Relaxed structures from a DFT study of the ligand transfer F* + HCl → Cl* + HF, which hands Cl to a top Zn atom (originally bonded to 5 F) on ZnF2(110)

They can include metastable forms and reference structures, such as a clean host or a free molecule. Learned potentials proposed many of the starting structures, and made any amorphous part.

A slab (96 F and 48 Zn atoms), relaxed in r2SCAN+rVV10 with the first 40 atoms held:
144
Lattice="13.2354 0 0 6.6177 12.4841 0 0 0 22.5" pbc="T T F"
F 0.038 0 6
F 6.654 0 6
F 6.655 3.121 6
F 13.273 3.121 6
F 6.655 6.242 6
F 13.272 6.242 6
F 6.656 9.364 6
F 13.272 9.363 6
F 4.474 1.561 6.997
F 11.092 1.561 6.997
F 4.474 4.682 6.997
F 11.091 4.682 6.997
F 4.474 7.803 6.997
F 11.091 7.803 6.997
F 11.091 10.924 6.997
F 17.709 10.924 6.997
Zn 6.56 1.561 7.133
Zn 13.178 1.561 7.133
Zn 6.56 4.682 7.133
Zn 13.178 4.682 7.133
Zn 6.56 7.803 7.133
Zn 13.178 7.803 7.133
Zn 6.56 10.924 7.133
Zn 13.178 10.924 7.133
F 2.024 1.561 7.246
F 8.642 1.561 7.245
F 8.642 4.682 7.246
F 15.259 4.682 7.246
F 8.642 7.803 7.246
F 15.259 7.803 7.245
F 8.642 10.924 7.246
F 15.259 10.924 7.246
Zn 3.267 0 7.311
Zn 9.885 0 7.311
Zn 3.267 3.121 7.311
Zn 9.884 3.121 7.311
Zn 9.884 6.242 7.311
Zn 16.502 6.242 7.311
Zn 9.884 9.363 7.311
Zn 16.502 9.363 7.311
F 6.462 0.001 8.56
F 13.08 0.001 8.561
F 6.463 3.122 8.561
F 13.08 3.122 8.561
F 6.462 6.243 8.561
F 13.08 6.243 8.56
F 6.463 9.364 8.561
F 13.08 9.364 8.561
F 3.409 0 9.265
F 10.026 0.001 9.265
F 3.408 3.122 9.265
F 10.026 3.122 9.265
F 3.409 6.243 9.265
F 10.026 6.242 9.265
F 10.026 9.363 9.265
F 16.643 9.364 9.265
F 1.325 1.561 10.44
F 7.943 1.561 10.44
F 7.943 4.682 10.44
F 14.561 4.683 10.44
F 7.943 7.803 10.44
F 14.56 7.803 10.44
F 7.943 10.925 10.441
F 14.56 10.924 10.44
Zn 0.003 0.001 10.561
Zn 6.62 0.001 10.561
Zn 3.312 1.561 10.559
Zn 9.93 1.561 10.559
Zn 6.621 3.122 10.561
Zn 13.239 3.122 10.561
Zn 3.312 4.682 10.559
Zn 9.93 4.682 10.56
Zn 6.62 6.243 10.561
Zn 13.238 6.243 10.561
Zn 9.93 7.803 10.559
Zn 16.547 7.803 10.559
Zn 6.621 9.364 10.562
Zn 13.238 9.364 10.561
Zn 9.93 10.924 10.559
Zn 16.547 10.924 10.559
F 5.299 1.562 10.681
F 11.917 1.561 10.68
F 5.299 4.682 10.681
F 11.917 4.682 10.681
F 5.299 7.803 10.681
F 11.917 7.803 10.681
F 11.917 10.924 10.681
F 18.534 10.924 10.681
F 3.218 0 11.854
F 9.835 0 11.854
F 3.216 3.122 11.854
F 9.834 3.121 11.854
F 9.834 6.243 11.854
F 16.453 6.243 11.854
F 9.834 9.364 11.854
F 16.452 9.364 11.854
F 0.159 0.001 12.561
F 6.777 0.001 12.561
F 6.778 3.122 12.562
F 13.397 3.121 12.56
F 6.777 6.242 12.561
F 13.396 6.243 12.561
F 6.779 9.364 12.562
F 13.396 9.363 12.561
Zn 3.361 0 13.807
Zn 9.977 0 13.807
Zn 3.354 3.121 13.807
Zn 9.974 3.121 13.807
Zn 3.361 6.242 13.807
Zn 9.977 6.242 13.807
Zn 9.975 9.363 13.807
Zn 16.592 9.363 13.807
F 4.6 1.563 13.879
F 11.219 1.561 13.877
F 4.6 4.681 13.878
F 11.219 4.68 13.876
F 4.602 7.804 13.877
F 11.218 7.803 13.878
F 11.219 10.922 13.878
F 17.836 10.923 13.88
Zn 6.682 1.561 13.99
Zn 13.3 1.559 13.988
Zn 6.682 4.681 13.99
Zn 13.299 4.681 13.989
Zn 6.683 7.803 13.99
Zn 13.3 7.802 13.99
Zn 6.683 10.923 13.991
Zn 13.3 10.923 13.989
F 2.15 1.559 14.121
F 8.769 1.56 14.123
F 8.769 4.683 14.124
F 15.385 4.683 14.122
F 8.768 7.802 14.122
F 15.387 7.801 14.123
F 8.769 10.925 14.122
F 15.385 10.925 14.121
F 6.588 0 15.124
F 13.211 0 15.124
F 6.594 3.121 15.124
F 13.21 3.12 15.123
F 6.591 6.242 15.124
F 13.206 6.241 15.124
F 6.592 9.362 15.125
F 13.212 9.363 15.124

A slab (1 Cl, 95 F and 48 Zn atoms), relaxed in r2SCAN+rVV10 with the first 40 atoms held:
144
Lattice="13.2354 0 0 6.6177 12.4841 0 0 0 22.5" pbc="T T F"
F 0.038 0 6
F 6.654 0 6
F 6.655 3.121 6
F 13.273 3.121 6
F 6.655 6.242 6
F 13.272 6.242 6
F 6.656 9.364 6
F 13.272 9.363 6
F 4.474 1.561 6.997
F 11.092 1.561 6.997
F 4.474 4.682 6.997
F 11.091 4.682 6.997
F 4.474 7.803 6.997
F 11.091 7.803 6.997
F 11.091 10.924 6.997
F 17.709 10.924 6.997
Zn 6.56 1.561 7.133
Zn 13.178 1.561 7.133
Zn 6.56 4.682 7.133
Zn 13.178 4.682 7.133
Zn 6.56 7.803 7.133
Zn 13.178 7.803 7.133
Zn 6.56 10.924 7.133
Zn 13.178 10.924 7.133
F 2.024 1.561 7.246
F 8.642 1.561 7.245
F 8.642 4.682 7.246
F 15.259 4.682 7.246
F 8.642 7.803 7.246
F 15.259 7.803 7.245
F 8.642 10.924 7.246
F 15.259 10.924 7.246
Zn 3.267 0 7.311
Zn 9.885 0 7.311
Zn 3.267 3.121 7.311
Zn 9.884 3.121 7.311
Zn 9.884 6.242 7.311
Zn 16.502 6.242 7.311
Zn 9.884 9.363 7.311
Zn 16.502 9.363 7.311
F 6.507 0.007 8.556
F 6.48 3.13 8.561
F 13.104 3.121 8.559
F 6.488 6.242 8.568
F 13.116 6.242 8.559
F 6.48 9.355 8.562
F 13.104 9.364 8.559
F 19.743 12.478 8.556
F 3.313 0.016 9.264
F 3.335 3.131 9.272
F 9.924 3.142 9.266
F 3.326 6.242 9.273
F 9.907 6.242 9.284
F 9.925 9.342 9.266
F 16.571 9.354 9.272
F 16.548 12.469 9.264
Zn 9.902 1.548 10.529
F 1.288 1.583 10.545
F 7.907 1.574 10.541
F 14.514 4.682 10.548
F 14.514 7.803 10.548
F 7.907 10.911 10.541
Zn 9.902 10.936 10.529
F 14.523 10.902 10.545
Zn 6.595 0.002 10.563
F 5.254 1.543 10.573
F 11.893 1.537 10.56
Zn 3.272 1.574 10.574
Zn 6.554 3.115 10.556
Zn 13.168 3.125 10.568
Zn 3.262 4.687 10.571
F 5.252 4.696 10.613
F 7.883 4.684 10.591
Zn 9.881 4.692 10.612
F 11.875 4.693 10.576
Zn 6.565 6.242 10.577
Zn 13.182 6.242 10.571
F 5.252 7.789 10.613
F 7.883 7.801 10.591
Zn 9.881 7.792 10.612
F 11.875 7.791 10.576
Zn 16.497 7.798 10.571
Zn 6.554 9.37 10.557
Zn 13.168 9.359 10.568
F 11.893 10.948 10.561
Zn 16.507 10.911 10.574
F 18.489 10.942 10.573
Zn 19.83 12.483 10.563
F 10.024 3.069 11.817
F 10.024 9.416 11.816
F 3.249 0.01 11.856
F 3.28 3.136 11.881
F 9.923 6.242 11.91
F 16.483 6.243 11.883
F 16.515 9.348 11.881
F 16.484 12.475 11.856
F 13.223 0.016 12.572
F 6.439 3.058 12.554
F 13.138 3.152 12.582
F 13.168 6.242 12.594
F 13.139 9.333 12.582
F 6.439 9.427 12.554
F 13.223 12.469 12.572
F 6.472 6.242 12.65
F 8.59 4.489 13.497
F 8.589 7.996 13.498
Zn 3.231 0.02 13.812
Zn 3.312 3.144 13.838
Zn 9.962 3.095 13.773
Zn 16.445 6.242 13.838
Zn 16.548 9.34 13.838
Zn 9.963 9.39 13.773
Zn 16.466 12.464 13.812
Zn 6.606 4.618 13.935
Zn 9.565 6.242 13.903
Zn 6.606 7.867 13.935
Zn 6.583 1.531 14.003
F 11.125 1.509 14.017
F 2.035 1.604 14.002
F 8.665 1.563 13.985
Zn 13.199 1.576 14.006
Zn 13.109 4.699 14.022
F 15.272 4.659 14.026
Zn 13.109 7.786 14.022
F 15.272 7.826 14.026
F 8.665 10.922 13.986
Zn 13.199 10.909 14.006
F 15.27 10.88 14.003
Zn 6.583 10.954 14.003
F 11.125 10.975 14.016
F 4.49 1.556 14.059
F 4.531 4.737 14.11
F 4.531 7.747 14.11
F 17.725 10.929 14.058
F 10.974 4.745 14.173
F 10.974 7.739 14.172
F 0.013 0.017 15.149
F 6.582 3.108 15.129
F 13.118 3.136 15.143
F 13.116 9.349 15.143
F 6.581 9.376 15.129
F 13.249 12.468 15.149
F 13.242 6.242 15.161
Cl 7.511 6.242 15.489
